Relaxed structures from a DFT study of the Σ43 (335)[1-10] symmetric tilt grain boundary in bcc Mo

They can include metastable forms and reference structures, such as a clean host or a free molecule. Learned potentials proposed many of the starting structures, and made any amorphous part.

One form of the boundary (Mo108), relaxed in r2SCAN:
108
Lattice="4.4559 0 0 2.2279 14.6095 0 0 0 26.1951" pbc="T T T"
Mo 2.228 3.703 0.092
Mo 2.228 6.446 0.447
Mo 2.228 9.177 0.823
Mo 2.228 11.877 1.083
Mo 2.228 14.596 1.183
Mo 4.456 2.669 1.301
Mo 4.456 5.402 1.527
Mo 4.456 8.201 2.004
Mo 4.456 10.885 2.292
Mo 4.456 13.579 2.458
Mo 2.228 1.661 2.554
Mo 2.228 4.365 2.689
Mo 2.228 7.22 3.151
Mo 2.228 9.887 3.597
Mo 2.228 12.596 3.714
Mo 4.456 0.679 3.811
Mo 4.456 3.344 3.895
Mo 4.456 6.017 3.976
Mo 4.456 9.039 4.817
Mo 4.456 11.642 5.018
Mo 2.228 2.387 5.142
Mo 4.456 14.303 5.084
Mo 2.228 5.093 5.22
Mo 4.456 6.952 6.234
Mo 2.228 10.815 6.329
Mo 4.456 1.475 6.377
Mo 4.456 4.167 6.409
Mo 2.228 13.42 6.351
Mo 2.228 8.282 6.918
Mo 2.228 0.446 7.745
Mo 2.228 3.113 7.737
Mo 2.228 5.724 7.692
Mo 4.456 12.343 7.795
Mo 4.456 9.544 7.951
Mo 4.456 6.754 8.717
Mo 4.456 4.05 9.05
Mo 4.456 1.375 9.087
Mo 2.228 13.283 9.124
Mo 2.228 10.552 9.219
Mo 2.228 7.904 9.698
Mo 2.228 5.086 10.18
Mo 2.228 2.353 10.332
Mo 4.456 14.26 10.384
Mo 4.456 11.561 10.5
Mo 4.456 8.903 10.826
Mo 4.456 6.149 11.286
Mo 4.456 3.387 11.565
Mo 4.456 0.675 11.665
Mo 2.228 12.579 11.75
Mo 2.228 9.897 12.006
Mo 2.228 7.164 12.403
Mo 2.228 4.415 12.747
Mo 2.228 1.693 12.917
Mo 4.456 13.604 13.014
Mo 4.456 10.907 13.19
Mo 4.456 8.164 13.544
Mo 4.456 5.432 13.921
Mo 4.456 2.733 14.181
Mo 4.456 0.014 14.28
Mo 2.228 11.941 14.398
Mo 2.228 9.207 14.625
Mo 2.228 6.409 15.101
Mo 2.228 3.725 15.39
Mo 2.228 1.031 15.556
Mo 4.456 12.948 15.652
Mo 4.456 10.245 15.786
Mo 4.456 7.389 16.248
Mo 4.456 4.722 16.694
Mo 4.456 2.014 16.811
Mo 2.228 13.931 16.908
Mo 2.228 11.265 16.992
Mo 2.228 8.592 17.074
Mo 2.228 5.571 17.914
Mo 2.228 2.968 18.116
Mo 2.228 0.307 18.181
Mo 4.456 12.222 18.239
Mo 4.456 9.517 18.318
Mo 2.228 7.658 19.331
Mo 4.456 1.19 19.449
Mo 4.456 3.795 19.427
Mo 2.228 10.442 19.507
Mo 2.228 13.134 19.475
Mo 4.456 6.327 20.015
Mo 4.456 8.885 20.789
Mo 4.456 11.497 20.835
Mo 4.456 14.164 20.843
Mo 2.228 2.267 20.893
Mo 2.228 5.065 21.049
Mo 2.228 7.856 21.814
Mo 2.228 10.56 22.147
Mo 4.456 1.327 22.222
Mo 2.228 13.235 22.185
Mo 4.456 4.058 22.316
Mo 4.456 6.706 22.796
Mo 4.456 9.524 23.278
Mo 4.456 12.257 23.429
Mo 2.228 0.35 23.481
Mo 2.228 3.049 23.598
Mo 2.228 5.706 23.924
Mo 2.228 8.46 24.384
Mo 2.228 11.223 24.662
Mo 4.456 2.031 24.848
Mo 2.228 13.935 24.763
Mo 4.456 4.713 25.103
Mo 4.456 7.445 25.5
Mo 4.456 10.195 25.845
Mo 4.456 12.917 26.014
Mo 2.228 1.006 26.111

One form of the boundary (Mo100), relaxed in r2SCAN:
100
Lattice="4.4559 0 0 2.2279 14.6095 0 0 0 24.2946" pbc="T T T"
Mo 2.228 9.147 0.049
Mo 2.228 11.819 0.245
Mo 4.456 0.012 0.491
Mo 4.456 2.858 0.933
Mo 4.456 5.523 1.153
Mo 4.456 8.16 1.331
Mo 4.456 10.823 1.468
Mo 4.456 13.553 1.623
Mo 2.228 1.858 2.091
Mo 2.228 4.526 2.49
Mo 2.228 7.199 2.605
Mo 2.228 9.864 2.719
Mo 2.228 12.533 2.816
Mo 4.456 0.626 2.899
Mo 4.456 3.674 3.729
Mo 4.456 6.255 3.93
Mo 4.456 8.897 4.001
Mo 4.456 11.58 4.061
Mo 4.456 14.299 4.128
Mo 4.456 1.574 5.138
Mo 2.228 5.429 5.255
Mo 2.228 8.033 5.28
Mo 2.228 10.694 5.303
Mo 2.228 13.399 5.313
Mo 2.228 2.875 5.833
Mo 2.228 0.279 6.6
Mo 4.456 6.901 6.733
Mo 4.456 9.59 6.681
Mo 4.456 12.256 6.659
Mo 4.456 4.128 6.879
Mo 4.456 1.303 7.607
Mo 2.228 13.163 7.93
Mo 2.228 10.476 8.008
Mo 2.228 5.12 8.147
Mo 2.228 7.809 8.065
Mo 2.228 2.478 8.59
Mo 4.456 14.219 9.064
Mo 4.456 11.456 9.244
Mo 4.456 8.774 9.353
Mo 4.456 6.121 9.472
Mo 4.456 3.484 9.725
Mo 4.456 0.698 10.129
Mo 2.228 12.472 10.449
Mo 2.228 9.771 10.624
Mo 2.228 7.11 10.752
Mo 2.228 4.478 10.96
Mo 2.228 1.762 11.232
Mo 4.456 13.5 11.6
Mo 4.456 10.769 11.863
Mo 4.456 8.121 12.055
Mo 4.456 5.463 12.196
Mo 4.456 2.79 12.393
Mo 2.228 14.598 12.638
Mo 2.228 11.752 13.08
Mo 2.228 9.087 13.3
Mo 2.228 6.449 13.479
Mo 2.228 3.786 13.615
Mo 2.228 1.056 13.77
Mo 4.456 12.752 14.238
Mo 4.456 10.083 14.638
Mo 4.456 7.41 14.753
Mo 4.456 4.745 14.866
Mo 4.456 2.077 14.963
Mo 2.228 13.984 15.047
Mo 2.228 10.935 15.876
Mo 2.228 5.713 16.148
Mo 2.228 8.355 16.078
Mo 2.228 3.03 16.208
Mo 2.228 0.31 16.275
Mo 2.228 13.036 17.285
Mo 4.456 6.577 17.427
Mo 4.456 9.181 17.402
Mo 4.456 1.211 17.461
Mo 4.456 3.915 17.451
Mo 4.456 11.735 17.981
Mo 4.456 14.33 18.748
Mo 2.228 2.354 18.806
Mo 2.228 5.02 18.829
Mo 2.228 7.709 18.88
Mo 2.228 10.482 19.026
Mo 2.228 13.306 19.754
Mo 4.456 1.447 20.077
Mo 4.456 4.133 20.156
Mo 4.456 6.801 20.213
Mo 4.456 9.49 20.294
Mo 4.456 12.132 20.738
Mo 2.228 0.391 21.211
Mo 2.228 3.154 21.391
Mo 2.228 5.835 21.501
Mo 2.228 8.489 21.619
Mo 2.228 11.126 21.872
Mo 2.228 13.912 22.276
Mo 4.456 2.137 22.597
Mo 4.456 4.838 22.772
Mo 4.456 7.5 22.9
Mo 4.456 10.132 23.107
Mo 4.456 12.848 23.38
Mo 2.228 1.11 23.748
Mo 2.228 3.841 24.011
Mo 2.228 6.488 24.202

One form of the boundary (Mo100), relaxed in r2SCAN:
100
Lattice="4.4559 0 0 2.2279 14.6095 0 0 0 24.2948" pbc="T T T"
Mo 2.228 1.113 0.084
Mo 2.228 3.844 0.348
Mo 2.228 6.491 0.54
Mo 2.228 9.15 0.681
Mo 2.228 11.823 0.877
Mo 4.456 0.015 1.122
Mo 4.456 2.861 1.565
Mo 4.456 5.526 1.785
Mo 4.456 8.163 1.963
Mo 4.456 10.826 2.1
Mo 4.456 13.557 2.254
Mo 2.228 1.862 2.724
Mo 2.228 4.53 3.123
Mo 2.228 7.203 3.238
Mo 2.228 9.868 3.351
Mo 2.228 12.536 3.447
Mo 4.456 0.629 3.531
Mo 4.456 3.678 4.362
Mo 4.456 6.258 4.563
Mo 4.456 8.9 4.633
Mo 4.456 11.583 4.692
Mo 4.456 14.302 4.759
Mo 4.456 1.577 5.77
Mo 2.228 5.432 5.888
Mo 2.228 8.038 5.912
Mo 2.228 10.699 5.935
Mo 2.228 13.404 5.944
Mo 2.228 2.876 6.465
Mo 2.228 0.279 7.232
Mo 4.456 9.588 7.314
Mo 4.456 12.255 7.291
Mo 4.456 6.9 7.366
Mo 4.456 4.128 7.512
Mo 4.456 1.302 8.238
Mo 2.228 10.473 8.64
Mo 2.228 13.16 8.56
Mo 2.228 7.805 8.697
Mo 2.228 5.117 8.78
Mo 2.228 2.475 9.223
Mo 4.456 14.216 9.695
Mo 4.456 11.453 9.876
Mo 4.456 8.772 9.986
Mo 4.456 6.118 10.105
Mo 4.456 3.481 10.357
Mo 4.456 0.695 10.761
Mo 2.228 12.469 11.081
Mo 2.228 9.768 11.256
Mo 2.228 7.107 11.385
Mo 2.228 4.475 11.593
Mo 2.228 1.759 11.864
Mo 4.456 13.497 12.232
Mo 4.456 10.766 12.496
Mo 4.456 8.118 12.687
Mo 4.456 5.46 12.828
Mo 4.456 2.787 13.024
Mo 2.228 14.594 13.27
Mo 2.228 11.748 13.712
Mo 2.228 9.084 13.932
Mo 2.228 6.446 14.111
Mo 2.228 3.783 14.247
Mo 2.228 1.053 14.402
Mo 4.456 12.748 14.871
Mo 4.456 10.08 15.27
Mo 4.456 7.407 15.385
Mo 4.456 4.742 15.498
Mo 4.456 2.073 15.595
Mo 2.228 13.98 15.678
Mo 2.228 10.931 16.51
Mo 2.228 8.351 16.71
Mo 2.228 3.026 16.84
Mo 2.228 5.709 16.78
Mo 2.228 0.307 16.906
Mo 2.228 13.033 17.917
Mo 4.456 9.177 18.036
Mo 4.456 1.206 18.092
Mo 4.456 3.91 18.082
Mo 4.456 6.572 18.059
Mo 4.456 11.733 18.612
Mo 2.228 2.355 19.439
Mo 4.456 14.33 19.379
Mo 2.228 5.021 19.462
Mo 2.228 7.71 19.513
Mo 2.228 10.482 19.659
Mo 2.228 13.307 20.385
Mo 4.456 1.45 20.708
Mo 4.456 4.137 20.787
Mo 4.456 6.804 20.845
Mo 4.456 9.492 20.927
Mo 4.456 12.134 21.37
Mo 2.228 0.393 21.843
Mo 2.228 3.157 22.023
Mo 2.228 5.838 22.133
Mo 2.228 8.491 22.252
Mo 2.228 11.128 22.505
Mo 2.228 13.915 22.908
Mo 4.456 2.141 23.228
Mo 4.456 4.842 23.404
Mo 4.456 7.503 23.533
Mo 4.456 10.135 23.74
Mo 4.456 12.851 24.012

One form of the boundary (Mo214), relaxed in r2SCAN:
214
Lattice="8.9117 0 0 2.2279 14.6095 0 0 0 26.001" pbc="T T T"
Mo 4.455 8.174 0.117
Mo 8.912 8.186 0.095
Mo 4.454 10.852 0.403
Mo 8.912 10.863 0.378
Mo 4.459 13.567 0.537
Mo 8.909 13.568 0.533
Mo 2.234 1.668 0.626
Mo 6.677 1.67 0.625
Mo 2.261 4.402 0.797
Mo 6.65 4.401 0.797
Mo 2.266 7.218 1.29
Mo 6.644 7.213 1.286
Mo 2.249 9.864 1.68
Mo 6.662 9.866 1.677
Mo 2.228 12.583 1.782
Mo 6.682 12.581 1.783
Mo 4.456 0.677 1.873
Mo 8.911 0.664 1.872
Mo 8.911 3.33 1.956
Mo 4.455 3.395 1.977
Mo 8.911 6.004 2.029
Mo 4.457 6.269 2.495
Mo 8.908 9.015 2.863
Mo 4.458 8.919 2.992
Mo 4.455 11.605 3.083
Mo 8.912 11.614 3.07
Mo 4.458 14.283 3.142
Mo 8.909 14.287 3.139
Mo 2.227 2.363 3.198
Mo 6.684 2.36 3.199
Mo 2.216 5.053 3.28
Mo 6.696 5.054 3.28
Mo 8.912 6.929 4.24
Mo 8.913 1.442 4.425
Mo 4.456 1.453 4.429
Mo 8.912 4.151 4.45
Mo 2.229 10.756 4.364
Mo 6.683 10.765 4.372
Mo 2.227 13.389 4.396
Mo 6.685 13.389 4.391
Mo 4.455 4.136 4.472
Mo 2.367 8.224 4.7
Mo 6.544 8.224 4.698
Mo 2.259 5.742 5.669
Mo 6.652 5.745 5.667
Mo 2.231 0.439 5.789
Mo 6.682 0.44 5.786
Mo 2.219 3.1 5.772
Mo 6.694 3.101 5.775
Mo 4.456 12.329 5.813
Mo 8.912 12.328 5.816
Mo 8.911 9.53 5.91
Mo 4.457 9.497 5.956
Mo 4.456 6.807 6.547
Mo 8.912 6.756 6.693
Mo 4.456 1.378 7.12
Mo 8.912 1.374 7.125
Mo 4.457 4.074 7.059
Mo 8.911 4.061 7.058
Mo 6.686 13.275 7.149
Mo 2.232 10.525 7.208
Mo 6.679 10.525 7.21
Mo 2.227 13.275 7.15
Mo 2.24 7.911 7.666
Mo 6.674 7.911 7.668
Mo 2.234 5.107 8.159
Mo 6.679 5.113 8.161
Mo 2.23 2.368 8.349
Mo 6.683 2.366 8.349
Mo 4.458 14.255 8.407
Mo 8.91 14.255 8.406
Mo 4.46 11.544 8.506
Mo 8.909 11.542 8.504
Mo 4.459 8.878 8.803
Mo 8.91 8.889 8.808
Mo 4.457 6.18 9.232
Mo 8.912 6.162 9.274
Mo 4.458 3.412 9.569
Mo 8.911 3.41 9.567
Mo 4.456 0.679 9.675
Mo 8.912 0.677 9.675
Mo 2.229 12.56 9.75
Mo 6.684 12.557 9.75
Mo 2.231 9.885 9.995
Mo 6.683 9.875 10.017
Mo 2.231 7.172 10.381
Mo 6.683 7.175 10.392
Mo 2.235 4.441 10.741
Mo 6.678 4.447 10.742
Mo 2.23 1.706 10.917
Mo 6.683 1.708 10.92
Mo 4.459 13.594 11.011
Mo 8.91 13.595 11.011
Mo 4.469 10.88 11.188
Mo 8.9 10.883 11.189
Mo 4.468 8.157 11.54
Mo 8.901 8.163 11.542
Mo 4.457 5.458 11.923
Mo 8.912 5.457 11.922
Mo 4.459 2.747 12.168
Mo 8.909 2.747 12.169
Mo 4.457 0.009 12.266
Mo 8.912 0.013 12.265
Mo 2.228 11.926 12.39
Mo 6.684 11.911 12.4
Mo 2.228 9.209 12.593
Mo 6.686 9.145 12.716
Mo 2.228 6.424 13.096
Mo 6.685 6.436 13.118
Mo 2.228 3.747 13.378
Mo 6.685 3.758 13.403
Mo 2.231 1.042 13.533
Mo 6.681 1.042 13.538
Mo 4.462 12.939 13.626
Mo 8.906 12.941 13.627
Mo 4.489 10.208 13.797
Mo 8.879 10.208 13.798
Mo 4.496 7.396 14.287
Mo 8.873 7.392 14.29
Mo 4.477 4.743 14.678
Mo 8.89 4.746 14.68
Mo 4.457 2.028 14.784
Mo 8.911 2.027 14.783
Mo 2.229 13.946 14.873
Mo 6.684 13.932 14.873
Mo 2.228 8.606 15.03
Mo 6.684 11.215 14.977
Mo 2.229 11.279 14.957
Mo 6.683 8.341 15.496
Mo 2.231 5.594 15.863
Mo 6.681 5.691 15.992
Mo 2.231 0.322 16.14
Mo 6.682 0.326 16.142
Mo 2.228 2.996 16.071
Mo 6.684 3.004 16.083
Mo 4.456 12.249 16.2
Mo 8.912 12.246 16.198
Mo 4.444 9.555 16.281
Mo 8.924 9.556 16.281
Mo 2.228 7.68 17.24
Mo 4.454 1.221 17.392
Mo 8.912 1.221 17.397
Mo 4.456 3.844 17.373
Mo 8.91 3.854 17.364
Mo 2.227 13.168 17.426
Mo 6.684 13.156 17.429
Mo 2.228 10.459 17.45
Mo 6.684 10.474 17.472
Mo 4.596 6.386 17.698
Mo 8.773 6.385 17.7
Mo 4.488 8.864 18.668
Mo 8.88 8.868 18.67
Mo 2.228 2.282 18.817
Mo 6.684 2.281 18.813
Mo 4.446 11.508 18.776
Mo 8.92 11.51 18.773
Mo 4.458 14.17 18.786
Mo 8.908 14.171 18.79
Mo 2.229 5.079 18.91
Mo 6.683 5.113 18.957
Mo 6.684 7.802 19.547
Mo 2.228 7.854 19.694
Mo 4.454 1.334 20.149
Mo 2.229 10.549 20.059
Mo 6.683 10.535 20.06
Mo 2.227 13.235 20.125
Mo 6.684 13.231 20.121
Mo 8.912 1.334 20.151
Mo 4.46 4.084 20.21
Mo 8.907 4.084 20.208
Mo 4.466 6.699 20.669
Mo 8.9 6.699 20.666
Mo 4.461 9.497 21.162
Mo 8.906 9.503 21.16
Mo 4.457 12.244 21.349
Mo 8.91 12.242 21.349
Mo 2.23 0.355 21.407
Mo 6.682 0.355 21.408
Mo 2.231 3.068 21.505
Mo 6.68 3.065 21.506
Mo 2.229 5.72 21.808
Mo 6.681 5.731 21.803
Mo 6.683 8.43 22.233
Mo 2.228 8.447 22.275
Mo 2.228 11.2 22.568
Mo 6.681 11.198 22.57
Mo 2.228 13.933 22.675
Mo 6.684 13.931 22.676
Mo 8.911 2.05 22.75
Mo 4.456 2.053 22.751
Mo 4.457 4.735 23.017
Mo 8.909 4.724 22.996
Mo 4.457 7.434 23.392
Mo 8.908 7.438 23.381
Mo 4.462 10.162 23.742
Mo 8.905 10.169 23.742
Mo 4.457 12.901 23.921
Mo 8.91 12.904 23.917
Mo 2.23 1.015 24.011
Mo 6.681 1.015 24.011
Mo 2.239 3.726 24.19
Mo 6.671 3.73 24.188
Mo 2.239 6.447 24.543
Mo 6.672 6.453 24.541
Mo 2.228 9.152 24.923
Mo 6.682 9.152 24.923
Mo 2.231 11.863 25.169
Mo 6.681 11.863 25.169
Mo 2.228 14.596 25.265
Mo 6.683 14.6 25.267
Mo 4.455 2.698 25.4
Mo 8.912 2.683 25.39
Mo 8.911 5.401 25.593
Mo 4.454 5.464 25.717

One form of the boundary (Mo104), relaxed in r2SCAN:
104
Lattice="4.4559 0 0 2.2279 14.6095 0 0 0 25.3129" pbc="T T T"
Mo 4.456 7.541 0.051
Mo 4.456 10.208 0.37
Mo 4.456 12.964 0.575
Mo 2.228 1.144 0.699
Mo 2.228 3.917 0.911
Mo 2.228 6.573 1.256
Mo 2.228 9.2 1.597
Mo 2.228 11.929 1.779
Mo 4.456 0.09 1.897
Mo 4.456 2.879 2.049
Mo 4.456 5.613 2.47
Mo 4.456 8.24 2.805
Mo 4.456 10.924 3.012
Mo 4.456 13.662 3.125
Mo 2.228 1.814 3.231
Mo 2.228 4.649 3.648
Mo 2.228 7.271 4.122
Mo 2.228 9.951 4.275
Mo 4.456 0.771 4.429
Mo 2.228 12.672 4.365
Mo 4.456 3.464 4.508
Mo 4.456 6.446 5.381
Mo 4.456 9.031 5.578
Mo 4.456 11.691 5.624
Mo 2.228 2.512 5.737
Mo 4.456 14.405 5.668
Mo 4.456 4.336 6.79
Mo 4.456 1.608 6.928
Mo 2.228 10.873 6.928
Mo 2.228 13.545 6.906
Mo 2.228 8.234 6.997
Mo 2.228 5.624 7.492
Mo 2.228 3.009 8.243
Mo 2.228 0.344 8.286
Mo 4.456 12.234 8.318
Mo 4.456 9.489 8.394
Mo 4.456 6.774 8.6
Mo 4.456 4.014 9.274
Mo 4.456 1.263 9.536
Mo 2.228 10.402 9.648
Mo 2.228 13.133 9.577
Mo 2.228 7.733 9.857
Mo 2.228 5.122 10.321
Mo 2.228 2.326 10.704
Mo 4.456 14.154 10.814
Mo 4.456 11.409 10.918
Mo 4.456 8.72 11.121
Mo 4.456 6.101 11.483
Mo 4.456 3.391 11.845
Mo 4.456 0.587 12.027
Mo 2.228 12.411 12.136
Mo 2.228 9.697 12.352
Mo 2.228 7.068 12.707
Mo 2.228 4.401 13.027
Mo 2.228 1.646 13.231
Mo 4.456 13.466 13.356
Mo 4.456 10.693 13.567
Mo 4.456 8.036 13.912
Mo 4.456 5.41 14.254
Mo 4.456 2.68 14.436
Mo 2.228 14.519 14.553
Mo 2.228 11.73 14.705
Mo 2.228 8.996 15.127
Mo 2.228 6.369 15.462
Mo 2.228 3.685 15.668
Mo 2.228 0.948 15.781
Mo 4.456 12.795 15.888
Mo 4.456 9.961 16.304
Mo 4.456 7.339 16.779
Mo 4.456 4.659 16.932
Mo 4.456 1.938 17.021
Mo 2.228 13.838 17.085
Mo 2.228 11.145 17.164
Mo 2.228 8.163 18.038
Mo 2.228 5.578 18.234
Mo 2.228 0.205 18.325
Mo 2.228 2.918 18.28
Mo 4.456 12.097 18.394
Mo 2.228 10.273 19.447
Mo 4.456 1.065 19.563
Mo 4.456 3.737 19.585
Mo 2.228 13.001 19.584
Mo 4.456 6.375 19.653
Mo 4.456 8.986 20.149
Mo 4.456 11.601 20.899
Mo 4.456 14.266 20.943
Mo 2.228 2.376 20.974
Mo 2.228 5.121 21.05
Mo 2.228 7.836 21.257
Mo 2.228 10.596 21.931
Mo 4.456 1.476 22.234
Mo 2.228 13.347 22.193
Mo 4.456 4.207 22.304
Mo 4.456 6.877 22.514
Mo 4.456 9.487 22.977
Mo 4.456 12.284 23.361
Mo 2.228 0.456 23.471
Mo 2.228 3.2 23.575
Mo 2.228 5.889 23.778
Mo 2.228 8.508 24.14
Mo 2.228 11.218 24.501
Mo 2.228 14.023 24.684
Mo 4.456 2.199 24.792
Mo 4.456 4.913 25.009

The cleaved cell (Mo108), relaxed in r2SCAN with forces of up to 0.10 eV/Å left:
108
Lattice="4.4559 0 0 2.2279 14.6095 0 0 0 39.1951" pbc="T T F"
Mo 4.457 7.329 6.958
Mo 4.457 4.645 7.14
Mo 4.457 1.965 7.356
Mo 2.229 13.905 7.586
Mo 2.229 11.139 7.786
Mo 2.229 8.378 7.945
Mo 2.229 5.665 8.127
Mo 2.229 2.963 8.354
Mo 2.229 0.26 8.603
Mo 4.457 12.149 8.806
Mo 4.457 9.482 8.997
Mo 4.457 6.748 9.326
Mo 4.457 4.045 9.578
Mo 4.457 1.346 9.809
Mo 2.229 13.245 10.009
Mo 2.229 10.497 10.215
Mo 2.229 7.753 10.482
Mo 2.229 5.032 10.771
Mo 2.229 2.34 11.015
Mo 4.457 14.234 11.22
Mo 4.457 11.514 11.436
Mo 4.457 8.776 11.697
Mo 4.457 6.039 12
Mo 4.457 3.339 12.276
Mo 4.457 0.653 12.49
Mo 2.229 12.533 12.659
Mo 2.229 9.774 12.869
Mo 2.229 7.03 13.172
Mo 2.229 4.332 13.469
Mo 2.229 1.646 13.694
Mo 4.457 13.557 13.869
Mo 4.457 10.82 14.055
Mo 4.457 8.045 14.349
Mo 4.457 5.344 14.669
Mo 4.457 2.689 14.948
Mo 2.229 14.593 15.094
Mo 2.229 11.865 15.233
Mo 2.229 9.098 15.433
Mo 2.229 6.32 15.861
Mo 2.229 3.665 16.157
Mo 2.229 0.989 16.347
Mo 4.457 12.896 16.464
Mo 4.457 10.163 16.6
Mo 4.457 7.313 17.017
Mo 4.457 4.653 17.475
Mo 4.457 1.963 17.62
Mo 2.229 13.871 17.715
Mo 2.229 11.185 17.796
Mo 2.229 8.487 17.886
Mo 2.229 5.487 18.724
Mo 2.229 2.899 18.922
Mo 2.229 0.246 18.989
Mo 4.457 12.156 19.044
Mo 4.457 9.44 19.116
Mo 2.229 7.591 20.15
Mo 4.457 1.092 20.265
Mo 4.457 3.701 20.303
Mo 2.229 10.352 20.295
Mo 2.229 13.036 20.272
Mo 4.457 6.277 20.85
Mo 4.457 8.876 21.59
Mo 4.457 11.509 21.646
Mo 2.229 2.33 21.734
Mo 4.457 14.2 21.663
Mo 2.229 5.089 21.93
Mo 2.229 7.884 22.625
Mo 2.229 10.615 22.919
Mo 4.457 1.414 23.026
Mo 2.229 13.316 22.964
Mo 4.457 4.103 23.188
Mo 4.457 6.745 23.645
Mo 4.457 9.552 24.078
Mo 4.457 12.314 24.217
Mo 2.229 0.42 24.295
Mo 2.229 3.106 24.452
Mo 2.229 5.748 24.764
Mo 2.229 8.487 25.176
Mo 2.229 11.272 25.427
Mo 2.229 14.003 25.549
Mo 4.457 2.089 25.695
Mo 4.457 4.76 25.974
Mo 4.457 7.458 26.326
Mo 4.457 10.236 26.603
Mo 4.457 12.998 26.766
Mo 2.229 1.095 26.917
Mo 2.229 3.781 27.157
Mo 2.229 6.48 27.495
Mo 2.229 9.214 27.798
Mo 2.229 11.96 28.022
Mo 4.457 0.087 28.191
Mo 4.457 2.77 28.404
Mo 4.457 5.466 28.699
Mo 4.457 8.205 29.003
Mo 4.457 10.966 29.236
Mo 4.457 13.694 29.415
Mo 2.229 1.783 29.617
Mo 2.229 4.47 29.861
Mo 2.229 7.195 30.213
Mo 2.229 9.857 30.425
Mo 2.229 12.598 30.624
Mo 4.457 0.701 30.851
Mo 4.457 3.4 31.07
Mo 4.457 6.095 31.255
Mo 4.457 8.838 31.436
Mo 4.457 11.633 31.637
Mo 4.457 14.323 31.856
Mo 2.229 2.383 32.057
Mo 2.229 5.052 32.237

The cleaved cell (Mo108, net moment 0.4 μB), relaxed in r2SCAN:
108
Lattice="4.4559 0 0 2.2279 14.6095 0 0 0 39.1951" pbc="T T F"
Mo 2.229 6.292 6.831
Mo 2.229 3.657 6.983
Mo 2.229 0.928 7.204
Mo 4.457 13.028 7.407
Mo 4.457 7.319 7.823
Mo 4.457 4.669 7.99
Mo 4.457 1.931 8.19
Mo 2.229 13.881 8.439
Mo 2.229 11.143 8.783
Mo 2.229 8.474 8.94
Mo 2.229 5.74 9.193
Mo 2.229 3.047 9.421
Mo 2.229 0.351 9.67
Mo 4.457 12.191 9.809
Mo 4.457 9.472 10.001
Mo 4.457 6.745 10.341
Mo 4.457 4.03 10.624
Mo 4.457 1.333 10.862
Mo 2.229 13.244 11.088
Mo 2.229 10.523 11.27
Mo 2.229 7.791 11.534
Mo 2.229 5.046 11.865
Mo 2.229 2.343 12.108
Mo 4.457 14.232 12.298
Mo 4.457 11.508 12.482
Mo 4.457 8.782 12.718
Mo 4.457 6.057 13.023
Mo 4.457 3.343 13.294
Mo 4.457 0.656 13.525
Mo 2.229 12.537 13.703
Mo 2.229 9.798 13.915
Mo 2.229 7.073 14.217
Mo 2.229 4.372 14.504
Mo 2.229 1.674 14.726
Mo 4.457 13.572 14.898
Mo 4.457 10.832 15.087
Mo 4.457 8.063 15.388
Mo 4.457 5.362 15.691
Mo 4.457 2.707 15.98
Mo 2.229 14.607 16.142
Mo 2.229 11.894 16.293
Mo 2.229 9.132 16.489
Mo 2.229 6.344 16.901
Mo 2.229 3.682 17.201
Mo 2.229 0.999 17.397
Mo 4.457 12.9 17.519
Mo 4.457 10.169 17.655
Mo 4.457 7.334 18.048
Mo 4.457 4.673 18.502
Mo 4.457 1.975 18.65
Mo 2.229 13.889 18.767
Mo 2.229 8.505 18.943
Mo 2.229 11.2 18.861
Mo 2.229 5.538 19.731
Mo 2.229 2.931 19.944
Mo 2.229 0.272 20.032
Mo 4.457 12.175 20.095
Mo 4.457 9.448 20.181
Mo 4.457 3.758 21.247
Mo 2.229 7.599 21.207
Mo 4.457 1.17 21.292
Mo 2.229 13.106 21.328
Mo 2.229 10.409 21.363
Mo 4.457 6.26 21.893
Mo 4.457 8.803 22.643
Mo 2.229 2.188 22.739
Mo 4.457 11.415 22.692
Mo 4.457 14.089 22.686
Mo 2.229 4.982 22.923
Mo 2.229 7.754 23.695
Mo 2.229 10.447 24.015
Mo 2.229 13.136 24.049
Mo 4.457 1.23 24.077
Mo 4.457 3.962 24.164
Mo 4.457 6.603 24.664
Mo 4.457 9.425 25.132
Mo 2.229 0.264 25.34
Mo 4.457 12.166 25.269
Mo 2.229 2.948 25.461
Mo 2.229 5.588 25.793
Mo 2.229 8.336 26.237
Mo 2.229 11.13 26.505
Mo 2.229 13.867 26.593
Mo 4.457 1.963 26.701
Mo 4.457 4.612 26.968
Mo 4.457 7.319 27.343
Mo 4.457 10.112 27.678
Mo 4.457 12.864 27.86
Mo 2.229 0.955 28.004
Mo 2.229 3.64 28.221
Mo 2.229 6.312 28.535
Mo 2.229 9.068 28.863
Mo 2.229 11.84 29.109
Mo 2.229 14.583 29.247
Mo 4.457 2.659 29.431
Mo 4.457 5.338 29.707
Mo 4.457 8.051 30.003
Mo 4.457 10.813 30.331
Mo 4.457 13.493 30.481
Mo 2.229 1.59 30.648
Mo 2.229 4.263 30.916
Mo 2.229 6.957 31.185
Mo 2.229 9.689 31.382
Mo 2.229 12.496 31.518
Mo 4.457 0.628 31.677
Mo 4.457 3.263 31.91
Mo 4.457 5.932 32.158
Mo 4.457 8.628 32.364
